Relaxed structures: Ta4CuGa

In Ta4CuGa, one Cu atom in 4 was replaced by Mn, Co or Ni. All runs used one cell of 24 atoms, in which the atoms and the lattice relaxed.

Ta4CuGa (I422), relaxed in r2SCAN+rVV10:
{"group": "I422", "cell": {"a": 6.234, "c": 5.0}, "sites": [["Cu", "2a", 0, 0, 0], ["Ga", "2b", 0, 0, 0.5], ["Ta", "8j", 0.1559, 0.3441, 0.25]]}

Ta4CuGa (I422), relaxed in HSE06:
{"group": "I422", "cell": {"a": 6.27, "c": 5.007}, "sites": [["Cu", "2a", 0, 0, 0], ["Ga", "2b", 0, 0, 0.5], ["Ta", "8j", 0.1555, 0.3445, 0.25]]}

Ta4CuGa (I422), relaxed in HSE12:
{"group": "I422", "cell": {"a": 6.269, "c": 5.0}, "sites": [["Cu", "2a", 0, 0, 0], ["Ga", "2b", 0, 0, 0.5], ["Ta", "8j", 0.1556, 0.3444, 0.25]]}

Mn substituting for Cu in Ta4CuGa (I422), 1 in 4, relaxed in r2SCAN:
{"group": "I422", "cell": {"a": 8.839, "c": 10.033}, "sites": [["Cu", "2b", 0, 0, 0.5], ["Cu", "4d", 0, 0.5, 0.25], ["Ga", "4c", 0, 0.5, 0], ["Ga", "4e", 0, 0, 0.252], ["Mn", "2a", 0, 0, 0], ["Ta", "16k", 0.09, 0.246, 0.8755], ["Ta", "16k", 0.0956, 0.2503, 0.3759]]}

Mn substituting for Cu in Ta4CuGa (I422), 1 in 4, relaxed in PBEsol:
{"group": "I422", "cell": {"a": 8.786, "c": 9.987}, "sites": [["Cu", "2b", 0, 0, 0.5], ["Cu", "4d", 0, 0.5, 0.25], ["Ga", "4c", 0, 0.5, 0], ["Ga", "4e", 0, 0, 0.252], ["Mn", "2a", 0, 0, 0], ["Ta", "16k", 0.0902, 0.2461, 0.8755], ["Ta", "16k", 0.0961, 0.2501, 0.3761]]}

Mn substituting for Cu in Ta4CuGa (I422), 1 in 4, relaxed in r2SCAN+rVV10:
{"group": "I422", "cell": {"a": 8.812, "c": 10.008}, "sites": [["Cu", "2b", 0, 0, 0.5], ["Cu", "4d", 0, 0.5, 0.25], ["Ga", "4c", 0, 0.5, 0], ["Ga", "4e", 0, 0, 0.252], ["Mn", "2a", 0, 0, 0], ["Ta", "16k", 0.09, 0.2461, 0.8754], ["Ta", "16k", 0.0956, 0.2503, 0.3759]]}

Mn substituting for Cu in Ta4CuGa (I422), 1 in 4, relaxed in HSE06:
{"group": "I422", "cell": {"a": 8.861, "c": 10.024}, "sites": [["Cu", "2b", 0, 0, 0.5], ["Cu", "4d", 0, 0.5, 0.25], ["Ga", "4c", 0, 0.5, 0], ["Ga", "4e", 0, 0, 0.2527], ["Mn", "2a", 0, 0, 0], ["Ta", "16k", 0.0893, 0.2447, 0.8761], ["Ta", "16k", 0.0967, 0.2505, 0.3759]]}

Mn substituting for Cu in Ta4CuGa (I422), 1 in 4, relaxed in HSE12:
{"group": "I422", "cell": {"a": 8.864, "c": 10.008}, "sites": [["Cu", "2b", 0, 0, 0.5], ["Cu", "4d", 0, 0.5, 0.25], ["Ga", "4c", 0, 0.5, 0], ["Ga", "4e", 0, 0, 0.2529], ["Mn", "2a", 0, 0, 0], ["Ta", "16k", 0.0893, 0.2447, 0.876], ["Ta", "16k", 0.0967, 0.2507, 0.3757]]}

Co substituting for Cu in Ta4CuGa (I422), 1 in 4, relaxed in r2SCAN:
{"group": "I422", "cell": {"a": 8.84, "c": 9.999}, "sites": [["Co", "2a", 0, 0, 0], ["Cu", "2b", 0, 0, 0.5], ["Cu", "4d", 0, 0.5, 0.25], ["Ga", "4c", 0, 0.5, 0], ["Ga", "4e", 0, 0, 0.2498], ["Ta", "16k", 0.0924, 0.2462, 0.8769], ["Ta", "16k", 0.0951, 0.25, 0.3753]]}

Co substituting for Cu in Ta4CuGa (I422), 1 in 4, relaxed in PBEsol:
{"group": "I422", "cell": {"a": 8.788, "c": 9.954}, "sites": [["Co", "2a", 0, 0, 0], ["Cu", "2b", 0, 0, 0.5], ["Cu", "4d", 0, 0.5, 0.25], ["Ga", "4c", 0, 0.5, 0], ["Ga", "4e", 0, 0, 0.2499], ["Ta", "16k", 0.0926, 0.2463, 0.877], ["Ta", "16k", 0.0954, 0.2499, 0.3753]]}

Co substituting for Cu in Ta4CuGa (I422), 1 in 4, relaxed in r2SCAN+rVV10:
{"group": "I422", "cell": {"a": 8.813, "c": 9.971}, "sites": [["Co", "2a", 0, 0, 0], ["Cu", "2b", 0, 0, 0.5], ["Cu", "4d", 0, 0.5, 0.25], ["Ga", "4c", 0, 0.5, 0], ["Ga", "4e", 0, 0, 0.2498], ["Ta", "16k", 0.0924, 0.2463, 0.8769], ["Ta", "16k", 0.095, 0.25, 0.3753]]}

Co substituting for Cu in Ta4CuGa (I422), 1 in 4, relaxed in HSE06:
{"group": "I422", "cell": {"a": 8.868, "c": 9.969}, "sites": [["Co", "2a", 0, 0, 0], ["Cu", "2b", 0, 0, 0.5], ["Cu", "4d", 0, 0.5, 0.25], ["Ga", "4c", 0, 0.5, 0], ["Ga", "4e", 0, 0, 0.2495], ["Ta", "16k", 0.0923, 0.2453, 0.8776], ["Ta", "16k", 0.0959, 0.2505, 0.3757]]}

Co substituting for Cu in Ta4CuGa (I422), 1 in 4, relaxed in HSE12:
{"group": "I422", "cell": {"a": 8.868, "c": 9.954}, "sites": [["Co", "2a", 0, 0, 0], ["Cu", "2b", 0, 0, 0.5], ["Cu", "4d", 0, 0.5, 0.25], ["Ga", "4c", 0, 0.5, 0], ["Ga", "4e", 0, 0, 0.2496], ["Ta", "16k", 0.0922, 0.2453, 0.8776], ["Ta", "16k", 0.0959, 0.2507, 0.3759]]}

Ni substituting for Cu in Ta4CuGa (I422), 1 in 4, relaxed in r2SCAN:
{"group": "I422", "cell": {"a": 8.839, "c": 10.01}, "sites": [["Cu", "2b", 0, 0, 0.5], ["Cu", "4d", 0, 0.5, 0.25], ["Ga", "4c", 0, 0.5, 0], ["Ga", "4e", 0, 0, 0.2495], ["Ni", "2a", 0, 0, 0], ["Ta", "16k", 0.0934, 0.2477, 0.8766], ["Ta", "16k", 0.0946, 0.2498, 0.3752]]}

Ni substituting for Cu in Ta4CuGa (I422), 1 in 4, relaxed in PBEsol:
{"group": "I422", "cell": {"a": 8.786, "c": 9.969}, "sites": [["Cu", "2b", 0, 0, 0.5], ["Cu", "4d", 0, 0.5, 0.25], ["Ga", "4c", 0, 0.5, 0], ["Ga", "4e", 0, 0, 0.2496], ["Ni", "2a", 0, 0, 0], ["Ta", "16k", 0.0936, 0.2478, 0.8767], ["Ta", "16k", 0.0949, 0.2499, 0.3752]]}

Ni substituting for Cu in Ta4CuGa (I422), 1 in 4, relaxed in r2SCAN+rVV10:
{"group": "I422", "cell": {"a": 8.812, "c": 9.984}, "sites": [["Cu", "2b", 0, 0, 0.5], ["Cu", "4d", 0, 0.5, 0.25], ["Ga", "4c", 0, 0.5, 0], ["Ga", "4e", 0, 0, 0.2495], ["Ni", "2a", 0, 0, 0], ["Ta", "16k", 0.0934, 0.2478, 0.8766], ["Ta", "16k", 0.0946, 0.2498, 0.3752]]}

Ni substituting for Cu in Ta4CuGa (I422), 1 in 4, relaxed in HSE06:
{"group": "I422", "cell": {"a": 8.861, "c": 9.997}, "sites": [["Cu", "2b", 0, 0, 0.5], ["Cu", "4d", 0, 0.5, 0.25], ["Ga", "4c", 0, 0.5, 0], ["Ga", "4e", 0, 0, 0.2493], ["Ni", "2a", 0, 0, 0], ["Ta", "16k", 0.0936, 0.2472, 0.8777], ["Ta", "16k", 0.0951, 0.2496, 0.3762]]}

Ni substituting for Cu in Ta4CuGa (I422), 1 in 4, relaxed in HSE12:
{"group": "I422", "cell": {"a": 8.86, "c": 9.985}, "sites": [["Cu", "2b", 0, 0, 0.5], ["Cu", "4d", 0, 0.5, 0.25], ["Ga", "4c", 0, 0.5, 0], ["Ga", "4e", 0, 0, 0.2492], ["Ni", "2a", 0, 0, 0], ["Ta", "16k", 0.0935, 0.2471, 0.8781], ["Ta", "16k", 0.095, 0.2495, 0.3767]]}
